Relaxed point defects in SbGaSe (Pbam)

Each is one defect in a periodic cell, named by the atoms that it adds and removes. Nearby atoms may have rearranged, and its site needn't be the most stable one. Unless it was free, the lattice is the bulk crystal's, which may come from another functional.

One Se vacancy (Ga24Sb24Se23, charge -4), loosely relaxed in r2SCAN+rVV10:
71
Lattice="-10.3139 0 0 0 0 -11.7852 0 -16.3761 0" pbc="T T T"
Se -4.699 -14.424 -11.778
Sb -5.876 -6.575 -11.756
Se -5.711 -2.014 -11.783
Sb -0.715 -1.678 -11.77
Sb -9.812 -14.275 -11.746
Sb -4.253 -9.961 -11.681
Ga -3.046 -12.422 -11.64
Sb -8.292 -15.68 -9.8
Ga -6.196 -14.074 -9.82
Ga -1.346 -12.463 -9.816
Se -6.938 -11.714 -9.811
Sb -2.095 -9.588 -9.81
Sb -7.526 -7.84 -9.83
Ga -9.354 -5.951 -9.822
Se -3.35 -4.553 -9.817
Se -8.524 -3.629 -9.827
Ga -4.196 -2.239 -9.819
Sb -2.323 -0.385 -9.819
Ga -3.051 -12.424 -8.014
Se -4.712 -14.434 -7.859
Sb -9.856 -14.227 -7.937
Sb -4.238 -9.951 -7.949
Sb -5.879 -6.6 -7.87
Se -0.557 -6.159 -7.855
Ga -7.016 -4.134 -7.853
Ga -1.86 -4.068 -7.856
Se -5.709 -2.003 -7.861
Sb -0.708 -1.665 -7.859
Ga -8.486 -11.975 -7.849
Se -9.714 -9.917 -7.749
Sb -8.178 -15.853 -5.979
Ga -6.206 -14.166 -5.928
Se -6.91 -11.812 -5.873
Ga -0.888 -10.329 -5.894
Sb -2.847 -8.582 -5.893
Sb -7.475 -7.798 -5.859
Ga -9.336 -5.934 -5.903
Se -3.373 -4.528 -5.909
Se -8.549 -3.609 -5.905
Ga -4.198 -2.214 -5.892
Sb -2.303 -0.387 -5.893
Se -1.761 -12.627 -5.806
Sb -9.642 -14.577 -3.935
Se -4.652 -14.322 -3.943
Ga -8.411 -12.21 -3.93
Ga -3.285 -12.228 -3.931
Se -9.723 -10.124 -3.917
Sb -4.45 -9.835 -3.927
Sb -5.877 -6.399 -3.939
Se -0.538 -6.16 -3.931
Ga -1.889 -4.098 -3.932
Ga -7.056 -4.029 -3.934
Se -5.717 -1.948 -3.931
Sb -0.725 -1.697 -3.924
Se -1.781 -12.656 -2.045
Se -6.892 -11.813 -1.991
Sb -7.442 -7.792 -2.007
Ga -9.331 -5.949 -1.957
Se -3.38 -4.541 -1.963
Se -8.543 -3.616 -1.958
Ga -4.197 -2.221 -1.967
Sb -2.301 -0.396 -1.958
Sb -8.162 -15.844 -1.89
Ga -6.176 -14.157 -1.949
Ga -0.888 -10.357 -1.949
Sb -2.841 -8.606 -1.941
Se -9.685 -9.946 -0.115
Ga -8.463 -12.001 -0.012
Se -0.56 -6.177 -0.006
Ga -7.021 -4.131 -0.002
Ga -1.865 -4.088 -0.005

One Se vacancy (Ga24Sb24Se23, charge +1, atomic moments summing to 0.5 μB), relaxed in r2SCAN+rVV10:
71
Lattice="-10.3139 0 0 0 0 -11.7852 0 -16.3761 0" pbc="T T T"
Ga -8.662 -12.164 -11.78
Sb -4.47 -9.987 -11.778
Sb -0.715 -1.745 -11.783
Ga -6.163 -14.065 -9.86
Se -6.992 -11.767 -9.851
Sb -2.841 -8.606 -9.901
Sb -7.441 -7.734 -9.854
Sb -7.992 -15.945 -9.806
Se -1.731 -12.837 -9.841
Ga -9.328 -5.914 -9.822
Se -3.376 -4.569 -9.824
Se -8.524 -3.598 -9.822
Ga -4.178 -2.248 -9.818
Sb -2.276 -0.446 -9.819
Ga -1.102 -10.512 -9.59
Sb -9.573 -14.635 -7.862
Se -4.65 -14.362 -7.879
Ga -3.226 -12.376 -7.857
Ga -8.401 -12.248 -7.86
Sb -4.339 -9.94 -7.874
Sb -5.868 -6.453 -7.864
Se -0.527 -6.195 -7.864
Ga -7.033 -4.051 -7.858
Ga -1.882 -4.131 -7.856
Se -5.684 -1.99 -7.855
Sb -0.704 -1.744 -7.854
Se -9.766 -10.166 -7.846
Sb -8.009 -15.937 -5.894
Ga -6.136 -14.098 -5.898
Se -1.745 -12.782 -5.884
Se -6.912 -11.766 -5.896
Ga -0.972 -10.448 -5.889
Sb -2.833 -8.61 -5.881
Sb -7.432 -7.744 -5.892
Ga -9.335 -5.934 -5.896
Se -3.375 -4.575 -5.896
Se -8.529 -3.62 -5.9
Ga -4.172 -2.254 -5.894
Sb -2.279 -0.439 -5.897
Sb -9.567 -14.626 -3.934
Se -4.644 -14.374 -3.913
Ga -3.245 -12.377 -3.93
Ga -8.387 -12.244 -3.926
Se -9.759 -10.171 -3.935
Sb -4.387 -9.956 -3.929
Sb -5.875 -6.446 -3.914
Se -0.524 -6.193 -3.926
Ga -1.881 -4.13 -3.931
Ga -7.039 -4.044 -3.931
Se -5.683 -1.989 -3.934
Sb -0.705 -1.744 -3.932
Ga -1.134 -10.497 -2.221
Sb -7.993 -15.944 -1.981
Ga -9.329 -5.907 -1.966
Se -3.376 -4.568 -1.973
Se -8.526 -3.592 -1.971
Ga -4.176 -2.246 -1.969
Sb -2.273 -0.444 -1.972
Ga -6.161 -14.066 -1.938
Se -1.738 -12.826 -1.942
Se -6.989 -11.757 -1.928
Sb -2.893 -8.604 -1.902
Sb -7.447 -7.729 -1.938
Sb -9.602 -14.738 -0.004
Se -4.63 -14.388 -0.004
Ga -3.256 -12.361 0
Sb -5.859 -6.406 -0.002
Se -0.518 -6.183 -0.003
Ga -1.888 -4.132 -0.002
Ga -7.037 -4.017 -0.001
Se -5.679 -1.968 -0.002

One Se vacancy (Ga24Sb24Se23, charge -1, atomic moments summing to 0.5 μB), loosely relaxed in r2SCAN+rVV10:
71
Lattice="-10.3139 0 0 0 0 -11.7852 0 -16.3761 0" pbc="T T T"
Se -4.533 -14.298 -11.76
Ga -8.454 -12.198 -11.765
Sb -5.884 -6.458 -11.784
Sb -0.721 -1.733 -11.783
Sb -9.581 -14.604 -11.728
Ga -3.062 -12.24 -11.696
Se -9.974 -10.31 -11.655
Sb -7.935 -15.904 -9.826
Ga -6.056 -14.066 -9.822
Se -6.935 -11.774 -9.813
Ga -1.541 -11.061 -9.818
Sb -2.853 -8.729 -9.828
Sb -7.467 -7.763 -9.825
Ga -9.343 -5.931 -9.823
Se -3.384 -4.57 -9.827
Se -8.545 -3.608 -9.826
Ga -4.174 -2.244 -9.823
Sb -2.284 -0.418 -9.823
Se -9.963 -10.322 -7.981
Sb -9.562 -14.63 -7.896
Se -4.533 -14.288 -7.879
Ga -8.449 -12.214 -7.866
Ga -3.079 -12.221 -7.942
Sb -5.885 -6.455 -7.857
Se -0.543 -6.188 -7.862
Ga -7.046 -4.056 -7.861
Ga -1.89 -4.129 -7.859
Se -5.684 -1.992 -7.858
Sb -0.723 -1.734 -7.856
Sb -4.473 -9.888 -7.825
Sb -7.987 -15.894 -5.904
Ga -6.083 -14.071 -5.93
Se -6.947 -11.774 -5.899
Ga -0.937 -10.466 -5.903
Sb -2.831 -8.633 -5.888
Sb -7.478 -7.761 -5.914
Ga -9.347 -5.924 -5.9
Se -3.385 -4.576 -5.896
Se -8.538 -3.607 -5.897
Ga -4.178 -2.255 -5.892
Sb -2.292 -0.43 -5.893
Se -1.767 -12.767 -5.849
Sb -9.567 -14.61 -3.937
Se -4.64 -14.36 -3.919
Ga -3.255 -12.319 -3.927
Ga -8.412 -12.213 -3.927
Se -9.746 -10.152 -3.931
Sb -4.414 -9.926 -3.936
Sb -5.903 -6.48 -3.925
Se -0.536 -6.188 -3.933
Ga -7.047 -4.068 -3.931
Ga -1.888 -4.131 -3.932
Se -5.691 -2.002 -3.929
Sb -0.718 -1.738 -3.931
Se -1.749 -12.764 -2.015
Ga -0.935 -10.461 -1.957
Sb -2.833 -8.632 -1.976
Ga -9.345 -5.924 -1.963
Se -3.382 -4.574 -1.972
Se -8.537 -3.605 -1.972
Ga -4.174 -2.253 -1.968
Sb -2.284 -0.431 -1.972
Sb -8.021 -15.882 -1.935
Ga -6.097 -14.075 -1.909
Se -6.953 -11.773 -1.943
Sb -7.478 -7.763 -1.947
Sb -4.462 -9.907 -0.048
Se -0.542 -6.189 -0.003
Ga -7.045 -4.057 -0.001
Ga -1.888 -4.129 -0.003
Se -5.683 -1.993 -0.006

One Se vacancy (Ga24Sb24Se23, charge -3, atomic moments summing to 0.5 μB), relaxed in r2SCAN+rVV10:
71
Lattice="-10.3139 0 0 0 0 -11.7852 0 -16.3761 0" pbc="T T T"
Se -4.605 -14.388 -11.774
Sb -5.865 -6.54 -11.768
Ga -7.01 -4.098 -11.78
Ga -1.902 -4.104 -11.783
Sb -0.722 -1.712 -11.777
Sb -9.654 -14.455 -11.74
Ga -3.064 -12.305 -11.693
Sb -8.086 -15.825 -9.823
Ga -6.102 -14.095 -9.817
Se -6.914 -11.774 -9.815
Ga -1.525 -11.68 -9.835
Sb -2.6 -9.117 -9.832
Sb -7.489 -7.813 -9.827
Ga -9.336 -5.93 -9.821
Se -3.404 -4.542 -9.826
Se -8.52 -3.614 -9.823
Ga -4.2 -2.206 -9.816
Sb -2.297 -0.394 -9.821
Ga -3.059 -12.306 -7.974
Sb -9.64 -14.469 -7.898
Se -4.607 -14.387 -7.857
Sb -5.858 -6.575 -7.858
Se -0.548 -6.163 -7.857
Ga -6.997 -4.119 -7.857
Ga -1.897 -4.104 -7.858
Se -5.714 -1.978 -7.856
Sb -0.723 -1.711 -7.859
Ga -8.442 -12.094 -7.848
Se -9.788 -10.117 -7.837
Sb -4.437 -9.915 -7.842
Sb -8.092 -15.861 -5.929
Ga -6.112 -14.132 -5.915
Se -6.891 -11.817 -5.87
Ga -0.903 -10.425 -5.923
Sb -2.839 -8.629 -5.894
Sb -7.466 -7.781 -5.871
Ga -9.333 -5.923 -5.896
Se -3.408 -4.539 -5.906
Se -8.535 -3.601 -5.91
Ga -4.201 -2.209 -5.895
Sb -2.291 -0.408 -5.892
Se -1.761 -12.718 -5.815
Sb -9.621 -14.579 -3.927
Se -4.625 -14.373 -3.925
Ga -3.256 -12.279 -3.94
Ga -8.4 -12.205 -3.928
Se -9.747 -10.161 -3.93
Sb -4.426 -9.89 -3.935
Sb -5.887 -6.414 -3.928
Se -0.543 -6.166 -3.929
Ga -1.914 -4.12 -3.929
Ga -7.064 -4.033 -3.927
Se -5.714 -1.954 -3.927
Sb -0.727 -1.737 -3.929
Se -1.768 -12.717 -2.053
Se -6.885 -11.819 -1.979
Sb -2.842 -8.633 -1.956
Sb -7.456 -7.77 -1.981
Ga -9.335 -5.922 -1.958
Se -3.413 -4.541 -1.965
Se -8.541 -3.595 -1.958
Ga -4.202 -2.207 -1.958
Sb -2.287 -0.409 -1.972
Sb -8.104 -15.855 -1.91
Ga -6.113 -14.134 -1.926
Ga -0.902 -10.424 -1.943
Ga -8.438 -12.089 -0.012
Se -9.783 -10.116 -0.028
Sb -4.456 -9.928 -0.039
Se -0.552 -6.161 -0.002
Se -5.712 -1.972 0.001

One interstitial Ga atom (Ga25Sb24Se24, charge +1), relaxed in r2SCAN+rVV10:
73
Lattice="-10.3139 0 0 0 0 -11.7852 0 -16.3761 0" pbc="T T T"
Sb -9.346 -14.64 -11.775
Se -4.73 -14.242 -11.776
Ga -8.345 -12.177 -11.781
Ga -3.383 -12.147 -11.782
Se -9.769 -10.176 -11.782
Sb -4.478 -9.756 -11.783
Se -1.84 -12.682 -9.842
Se -6.929 -11.751 -9.773
Ga -0.972 -10.376 -9.82
Sb -2.86 -8.56 -9.796
Sb -7.425 -7.782 -9.839
Ga -9.329 -5.989 -9.824
Se -3.378 -4.656 -9.823
Se -8.544 -3.659 -9.816
Ga -4.214 -2.358 -9.822
Sb -2.241 -0.628 -9.775
Sb -7.956 -15.952 -9.719
Ga -6.143 -14.067 -9.732
Sb -9.646 -14.584 -7.886
Se -9.784 -10.13 -7.854
Sb -4.429 -9.895 -7.855
Sb -5.866 -6.498 -7.858
Se -0.516 -6.284 -7.861
Ga -1.875 -4.238 -7.852
Ga -7.039 -4.117 -7.858
Se -4.592 -14.355 -7.821
Ga -3.267 -12.28 -7.817
Ga -8.459 -12.197 -7.845
Se -5.683 -2.056 -7.848
Sb -0.634 -1.881 -7.823
Sb -8.095 -15.876 -5.883
Ga -6.148 -14.094 -5.889
Se -1.741 -12.722 -5.886
Se -6.96 -11.777 -5.885
Ga -0.977 -10.39 -5.89
Sb -2.869 -8.582 -5.896
Sb -7.423 -7.811 -5.898
Ga -9.323 -6.012 -5.897
Se -3.388 -4.658 -5.907
Se -8.534 -3.684 -5.9
Ga -4.154 -2.33 -5.894
Sb -2.226 -0.538 -5.895
Ga -3.278 -12.268 -3.964
Ga -1.879 -4.25 -3.954
Sb -0.624 -1.905 -3.985
Sb -9.639 -14.583 -3.885
Se -4.598 -14.348 -3.95
Ga -8.454 -12.193 -3.926
Se -9.785 -10.128 -3.923
Sb -4.433 -9.876 -3.934
Sb -5.871 -6.491 -3.932
Se -0.514 -6.294 -3.933
Ga -7.044 -4.111 -3.933
Se -5.684 -2.047 -3.943
Sb -7.953 -15.947 -2.042
Ga -6.141 -14.062 -2.034
Se -6.921 -11.748 -1.99
Ga -0.973 -10.368 -1.961
Sb -2.861 -8.551 -1.975
Sb -7.423 -7.781 -1.961
Ga -9.328 -5.989 -1.968
Se -3.376 -4.656 -1.984
Se -8.546 -3.658 -1.98
Ga -4.202 -2.352 -1.973
Sb -2.216 -0.635 -2.036
Se -1.849 -12.668 -1.936
Ga -1.89 -14.972 -0.012
Sb -5.881 -6.44 -0.004
Se -0.522 -6.277 -0.004
Ga -1.895 -4.244 -0.006
Ga -7.067 -4.069 -0.002
Se -5.685 -2.013 -0.007
Sb -0.656 -1.897 0

One interstitial Ga atom (Ga25Sb24Se24, charge +3), loosely relaxed in r2SCAN+rVV10:
73
Lattice="-10.3139 0 0 0 0 -11.7852 0 -16.3761 0" pbc="T T T"
Ga -8.306 -12.114 -11.75
Se -9.762 -10.177 -11.782
Sb -5.888 -6.451 -11.778
Sb -9.335 -14.575 -11.679
Sb -7.753 -16.011 -9.824
Ga -0.95 -14.846 -9.816
Ga -5.969 -14.1 -9.82
Se -2.011 -12.627 -9.822
Se -6.796 -11.777 -9.808
Ga -0.923 -10.352 -9.821
Sb -2.903 -8.631 -9.812
Sb -7.453 -7.749 -9.82
Ga -9.369 -5.959 -9.823
Se -3.358 -4.53 -9.827
Se -8.574 -3.63 -9.828
Ga -4.364 -2.32 -9.821
Sb -2.151 -0.807 -9.826
Sb -9.318 -14.582 -7.962
Ga -8.304 -12.115 -7.872
Se -9.764 -10.183 -7.855
Sb -5.884 -6.442 -7.858
Se -0.553 -6.245 -7.855
Ga -7.089 -4.072 -7.854
Se -4.579 -14.427 -7.801
Sb -4.474 -9.888 -7.815
Ga -1.887 -4.199 -7.806
Se -5.729 -1.974 -7.835
Ga -3.375 -12.291 -7.69
Sb -0.599 -1.868 -7.747
Ga -6.144 -14.195 -5.856
Se -1.728 -12.791 -5.9
Se -6.906 -11.852 -5.86
Ga -0.979 -10.446 -5.873
Sb -2.855 -8.612 -5.877
Sb -7.439 -7.762 -5.898
Ga -9.353 -5.967 -5.888
Se -3.419 -4.585 -5.892
Se -8.546 -3.64 -5.88
Ga -4.168 -2.253 -5.882
Sb -2.248 -0.457 -5.913
Sb -8.124 -15.989 -5.815
Sb -9.713 -14.573 -3.934
Se -4.611 -14.446 -3.92
Ga -3.241 -12.358 -3.929
Ga -8.459 -12.224 -3.923
Se -9.763 -10.155 -3.93
Sb -4.413 -9.951 -3.928
Sb -5.863 -6.484 -3.927
Se -0.552 -6.22 -3.931
Ga -1.907 -4.172 -3.932
Ga -7.029 -4.089 -3.928
Se -5.703 -1.989 -3.931
Sb -0.724 -1.782 -3.926
Sb -8.136 -15.982 -2.036
Ga -6.148 -14.194 -1.983
Se -1.735 -12.771 -1.956
Se -6.909 -11.856 -1.976
Ga -0.972 -10.431 -1.983
Sb -2.843 -8.593 -1.987
Sb -7.437 -7.765 -1.966
Ga -9.353 -5.973 -1.97
Se -3.421 -4.585 -1.979
Se -8.54 -3.65 -1.982
Ga -4.17 -2.255 -1.98
Sb -2.252 -0.463 -1.944
Ga -3.383 -12.269 -0.171
Sb -4.465 -9.854 -0.055
Ga -1.888 -4.201 -0.058
Sb -0.594 -1.872 -0.109
Se -4.575 -14.412 -0.05
Se -0.556 -6.25 -0.006
Ga -7.083 -4.08 -0.003
Se -5.725 -1.981 -0.025

One interstitial Ga atom (Ga25Sb24Se24, charge -1), loosely relaxed in r2SCAN+rVV10:
73
Lattice="-10.3139 0 0 0 0 -11.7852 0 -16.3761 0" pbc="T T T"
Sb -0.67 -1.729 -11.778
Sb -7.85 -15.75 -9.85
Ga -5.823 -14.01 -9.861
Ga -5.505 -11.603 -9.863
Sb -3.002 -8.72 -9.858
Se -1.737 -12.82 -9.819
Se -7.881 -11.16 -9.846
Ga -1.077 -10.455 -9.83
Sb -7.323 -7.668 -9.829
Ga -9.263 -5.893 -9.826
Se -3.321 -4.569 -9.83
Se -8.453 -3.572 -9.829
Ga -4.116 -2.247 -9.825
Sb -2.243 -0.426 -9.827
Sb -9.607 -14.687 -7.904
Sb -4.506 -10.121 -7.871
Se -0.47 -6.187 -7.87
Ga -1.824 -4.129 -7.862
Ga -6.965 -4.03 -7.86
Se -5.615 -1.974 -7.858
Sb -0.671 -1.731 -7.872
Se -4.469 -14.589 -7.752
Ga -3.227 -12.452 -7.808
Ga -8.687 -12.22 -7.801
Sb -5.765 -6.403 -7.836
Se -10.05 -10.138 -7.716
Ga -6.138 -14.2 -5.97
Se -6.989 -11.884 -5.977
Sb -8.033 -15.995 -5.948
Sb -7.379 -7.741 -5.929
Ga -9.254 -5.913 -5.915
Se -3.309 -4.573 -5.895
Se -8.468 -3.593 -5.912
Ga -4.104 -2.248 -5.895
Sb -2.198 -0.447 -5.867
Se -1.779 -12.789 -5.792
Ga -1.122 -10.427 -5.739
Sb -2.969 -8.596 -5.479
Sb -9.57 -14.7 -3.961
Se -4.714 -14.495 -3.952
Sb -4.757 -10.162 -3.953
Ga -3.387 -12.432 -3.935
Ga -8.42 -12.304 -3.944
Se -9.727 -10.219 -3.942
Sb -5.855 -6.433 -3.927
Se -0.413 -6.161 -3.933
Ga -1.809 -4.137 -3.932
Ga -6.992 -4.031 -3.932
Se -5.621 -1.987 -3.935
Sb -0.613 -1.784 -3.937
Sb -2.956 -8.58 -2.449
Ga -1.133 -10.43 -2.153
Se -1.761 -12.802 -2.089
Sb -8.044 -15.995 -1.963
Se -3.312 -4.57 -1.978
Se -8.468 -3.584 -1.961
Ga -4.103 -2.244 -1.973
Sb -2.192 -0.448 -2.012
Ga -6.132 -14.21 -1.933
Se -6.986 -11.895 -1.915
Sb -7.38 -7.737 -1.933
Ga -9.253 -5.903 -1.95
Se -4.457 -14.622 -0.155
Se -10.062 -10.149 -0.171
Ga -3.2 -12.492 -0.068
Ga -8.693 -12.225 -0.105
Sb -4.457 -10.166 -0.058
Sb -9.616 -14.693 -0.008
Sb -5.761 -6.399 -0.024
Se -0.468 -6.178 -0.002
Ga -1.826 -4.124 -0.004
Ga -6.963 -4.026 -0.005
Se -5.613 -1.969 -0.01

One interstitial Ga atom (Ga25Sb24Se24, charge -3), loosely relaxed in r2SCAN+rVV10:
73
Lattice="-10.3139 0 0 0 0 -11.7852 0 -16.3761 0" pbc="T T T"
Sb -9.737 -14.576 -11.768
Ga -8.587 -12.179 -11.753
Se -9.888 -10.06 -11.76
Sb -4.32 -9.667 -11.766
Ga -4.955 -13.816 -11.724
Ga -3.32 -12.127 -11.738
Ga -6.287 -14.006 -9.785
Sb -7.451 -7.789 -9.832
Ga -9.299 -5.943 -9.833
Se -3.327 -4.611 -9.847
Se -8.472 -3.641 -9.837
Ga -4.084 -2.258 -9.833
Sb -2.217 -0.402 -9.826
Sb -8.233 -15.795 -9.693
Se -1.781 -12.592 -9.747
Se -7.22 -11.685 -9.713
Ga -1.027 -10.281 -9.747
Sb -2.878 -8.449 -9.689
Ga -3.381 -12.291 -7.862
Sb -4.565 -9.916 -7.927
Sb -5.839 -6.451 -7.912
Se -0.469 -6.272 -7.851
Ga -1.829 -4.206 -7.858
Ga -6.963 -4.055 -7.88
Se -5.608 -2.01 -7.864
Sb -0.545 -1.947 -7.894
Sb -9.857 -14.507 -7.777
Se -4.754 -14.32 -7.795
Ga -8.661 -12.126 -7.783
Se -9.896 -9.993 -7.725
Sb -8.173 -15.818 -5.888
Ga -6.232 -14.029 -5.862
Se -7.091 -11.733 -5.857
Ga -1.16 -10.304 -5.851
Sb -3.138 -8.603 -5.863
Sb -7.362 -7.732 -5.907
Ga -9.258 -5.928 -5.919
Se -3.375 -4.659 -5.928
Se -8.442 -3.614 -5.927
Ga -4.09 -2.299 -5.905
Sb -2.086 -0.611 -5.924
Se -1.928 -12.631 -5.849
Se -9.901 -10.014 -3.98
Se -0.466 -6.288 -3.986
Ga -1.852 -4.243 -3.977
Se -5.617 -1.986 -3.953
Sb -0.52 -2.012 -4
Sb -9.805 -14.562 -3.941
Se -4.769 -14.318 -3.914
Ga -3.396 -12.288 -3.852
Ga -8.658 -12.15 -3.935
Sb -5.841 -6.426 -3.91
Ga -6.979 -4.034 -3.946
Sb -4.582 -9.91 -3.812
Sb -2.117 -0.485 -2.101
Sb -8.169 -15.804 -2.001
Se -1.811 -12.605 -1.953
Se -7.226 -11.678 -2.004
Ga -1.044 -10.302 -1.973
Sb -2.872 -8.451 -2.047
Sb -7.441 -7.784 -2.008
Ga -9.302 -5.947 -2
Se -3.331 -4.617 -1.985
Se -8.488 -3.64 -1.99
Ga -4.075 -2.245 -1.984
Ga -6.258 -13.977 -1.908
Se -3.833 -15.868 -0.09
Sb -5.875 -6.529 -0.021
Se -0.495 -6.192 -0.022
Ga -6.977 -4.124 -0.014
Ga -1.849 -4.112 -0.02
Se -5.644 -2.09 -0.02
Sb -0.638 -1.751 -0.003

One interstitial Ga atom (Ga25Sb24Se24, charge +2, atomic moments summing to 0.6 μB), relaxed in r2SCAN+rVV10:
73
Lattice="-10.3139 0 0 0 0 -11.7852 0 -16.3761 0" pbc="T T T"
Sb -9.362 -14.596 -11.781
Se -4.661 -14.308 -11.782
Ga -3.377 -12.163 -11.784
Ga -8.36 -12.122 -11.781
Se -9.777 -10.148 -11.782
Sb -4.475 -9.768 -11.782
Sb -0.602 -1.971 -11.781
Se -1.832 -12.715 -9.855
Ga -6.133 -14.11 -9.756
Se -6.91 -11.783 -9.797
Ga -0.97 -10.396 -9.815
Sb -2.866 -8.586 -9.783
Sb -7.421 -7.769 -9.831
Ga -9.336 -5.984 -9.817
Se -3.378 -4.621 -9.818
Se -8.553 -3.65 -9.812
Ga -4.248 -2.34 -9.839
Sb -2.216 -0.655 -9.843
Sb -8.006 -15.961 -9.733
Sb -9.639 -14.569 -7.872
Se -9.783 -10.147 -7.853
Sb -4.441 -9.926 -7.853
Sb -5.863 -6.477 -7.852
Se -0.53 -6.242 -7.856
Ga -1.862 -4.182 -7.852
Ga -7.041 -4.093 -7.856
Se -5.685 -2.014 -7.858
Se -4.599 -14.398 -7.838
Ga -3.277 -12.314 -7.827
Ga -8.43 -12.196 -7.843
Sb -0.63 -1.798 -7.804
Sb -8.089 -15.89 -5.89
Ga -6.14 -14.117 -5.889
Se -1.76 -12.751 -5.883
Se -6.928 -11.792 -5.881
Ga -0.983 -10.419 -5.888
Sb -2.88 -8.611 -5.892
Sb -7.433 -7.785 -5.9
Ga -9.331 -5.982 -5.896
Se -3.369 -4.603 -5.905
Se -8.544 -3.648 -5.902
Ga -4.152 -2.285 -5.896
Sb -2.247 -0.465 -5.889
Ga -3.293 -12.307 -3.953
Sb -0.622 -1.818 -3.987
Sb -9.639 -14.574 -3.909
Se -4.602 -14.398 -3.941
Ga -8.432 -12.199 -3.927
Se -9.782 -10.15 -3.921
Sb -4.442 -9.909 -3.93
Sb -5.866 -6.475 -3.939
Se -0.527 -6.25 -3.937
Ga -1.863 -4.193 -3.95
Ga -7.045 -4.09 -3.937
Se -5.688 -2.011 -3.939
Sb -8.006 -15.962 -2.038
Ga -6.133 -14.113 -2.021
Se -6.908 -11.787 -1.969
Ga -0.97 -10.392 -1.964
Sb -2.861 -8.579 -1.983
Sb -7.417 -7.771 -1.969
Ga -9.333 -5.988 -1.973
Se -3.378 -4.621 -1.99
Se -8.553 -3.653 -1.986
Ga -4.249 -2.342 -1.959
Sb -2.209 -0.669 -1.957
Se -1.842 -12.708 -1.922
Ga -1.807 -15.026 -0.014
Sb -5.882 -6.431 -0.004
Se -0.521 -6.302 -0.004
Ga -1.895 -4.282 -0.006
Ga -7.087 -4.068 -0.002
Se -5.722 -1.991 -0.006

One interstitial Ga atom (Ga25Sb24Se24, charge -2, atomic moments summing to 0.6 μB), relaxed in r2SCAN+rVV10:
73
Lattice="-10.3139 0 0 0 0 -11.7852 0 -16.3761 0" pbc="T T T"
Sb -9.753 -14.557 -11.76
Ga -3.312 -12.113 -11.777
Se -9.877 -10.059 -11.757
Sb -4.332 -9.664 -11.765
Ga -4.943 -13.82 -11.698
Ga -8.576 -12.171 -11.74
Se -3.32 -4.613 -9.854
Ga -6.323 -14.037 -9.778
Se -1.798 -12.594 -9.773
Ga -1.031 -10.287 -9.755
Sb -7.454 -7.786 -9.834
Ga -9.308 -5.943 -9.835
Se -8.489 -3.634 -9.84
Ga -4.116 -2.287 -9.833
Sb -2.221 -0.463 -9.803
Sb -8.266 -15.808 -9.697
Se -7.193 -11.702 -9.708
Sb -2.877 -8.45 -9.694
Ga -3.374 -12.282 -7.866
Sb -4.554 -9.904 -7.916
Sb -5.843 -6.458 -7.912
Se -0.476 -6.259 -7.851
Ga -1.845 -4.211 -7.859
Ga -6.974 -4.065 -7.895
Se -5.631 -2.011 -7.872
Sb -9.845 -14.501 -7.756
Se -4.753 -14.313 -7.813
Ga -8.641 -12.124 -7.777
Sb -0.571 -1.915 -7.835
Se -9.889 -10.002 -7.741
Sb -8.154 -15.811 -5.875
Ga -6.222 -14.021 -5.872
Se -1.92 -12.641 -5.854
Se -7.068 -11.725 -5.855
Ga -1.134 -10.316 -5.852
Sb -3.101 -8.597 -5.865
Sb -7.368 -7.742 -5.912
Ga -9.263 -5.94 -5.917
Se -3.383 -4.655 -5.931
Se -8.442 -3.627 -5.934
Ga -4.117 -2.306 -5.91
Sb -2.151 -0.569 -5.905
Se -9.872 -10.033 -3.97
Se -0.474 -6.282 -3.983
Ga -1.858 -4.244 -3.983
Se -5.638 -1.986 -3.958
Sb -0.543 -1.986 -4.03
Sb -9.777 -14.552 -3.926
Se -4.752 -14.312 -3.919
Ga -3.383 -12.27 -3.862
Ga -8.606 -12.149 -3.922
Sb -5.851 -6.429 -3.918
Ga -6.99 -4.037 -3.937
Sb -4.568 -9.893 -3.825
Sb -2.128 -0.485 -2.114
Sb -8.182 -15.818 -1.965
Se -1.799 -12.602 -1.962
Se -7.167 -11.703 -1.97
Ga -1.032 -10.295 -1.972
Sb -2.871 -8.45 -2.041
Sb -7.445 -7.776 -2.006
Ga -9.31 -5.946 -1.997
Se -3.339 -4.611 -1.998
Se -8.504 -3.632 -1.991
Ga -4.094 -2.256 -2.001
Ga -6.252 -14.02 -1.931
Se -3.768 -15.823 -0.039
Sb -5.881 -6.516 -0.02
Se -0.502 -6.2 -0.024
Ga -6.992 -4.112 -0.019
Ga -1.845 -4.123 -0.036
Se -5.645 -2.078 -0.024
Sb -0.642 -1.756 -0.033
